Relaxed crystal structures

CsCu3O4 (P4/mmm), relaxed in r2SCAN:
{"group": "P4/mmm", "cell": {"a": 5.439, "c": 4.881}, "sites": [["Cs", "1d", 0.5, 0.5, 0.5], ["Cu", "1a", 0, 0, 0], ["Cu", "2f", 0, 0.5, 0], ["O", "4j", 0.2338, 0.2338, 0]]}

CsAu3O4 (C2/m), relaxed in r2SCAN:
{"group": "C2/m", "cell": {"a": 12.228, "b": 6.012, "c": 4.894, "beta": 90.05}, "sites": [["Cs", "2d", 0, 0.5, 0.5], ["Au", "2a", 0, 0, 0], ["Au", "4e", 0.25, 0.25, 0], ["O", "4i", 0.1537, 0, 0.1379], ["O", "4i", 0.3573, 0, 0.9952]]}

CsAu3O4 (Cmmm), no spin, relaxed in r2SCAN:
{"group": "Cmmm", "cell": {"a": 13.04, "b": 6.106, "c": 4.578}, "sites": [["Cs", "2c", 0.5, 0, 0.5], ["Au", "2a", 0, 0, 0], ["Au", "4e", 0.25, 0.25, 0], ["O", "4g", 0.1519, 0, 0], ["O", "4g", 0.3491, 0, 0]]}

CsAg3O4 (P4/mmm), relaxed in r2SCAN:
{"group": "P4/mmm", "cell": {"a": 6.021, "c": 4.415}, "sites": [["Cs", "1d", 0.5, 0.5, 0.5], ["Ag", "1a", 0, 0, 0], ["Ag", "2f", 0, 0.5, 0], ["O", "4j", 0.2332, 0.2332, 0]]}

CsAg3O4 (P4/mmm), no spin, relaxed in r2SCAN:
{"group": "P4/mmm", "cell": {"a": 6.022, "c": 4.412}, "sites": [["Cs", "1a", 0, 0, 0], ["Ag", "1d", 0.5, 0.5, 0.5], ["Ag", "2e", 0, 0.5, 0.5], ["O", "4k", 0.2669, 0.2669, 0.5]]}

CsPd3O4 (P4/mmm), relaxed in r2SCAN:
{"group": "P4/mmm", "cell": {"a": 5.775, "c": 4.754}, "sites": [["Cs", "1d", 0.5, 0.5, 0.5], ["Pd", "1a", 0, 0, 0], ["Pd", "2f", 0, 0.5, 0], ["O", "4j", 0.24, 0.24, 0]]}

Cs2PtTe2 (Immm), relaxed in r2SCAN:
{"group": "Immm", "cell": {"a": 11.315, "b": 8.446, "c": 4.055}, "sites": [["Pt", "2a", 0, 0, 0], ["Te", "4h", 0, 0.2049, 0.5], ["Cs", "4f", 0.1996, 0.5, 0]]}
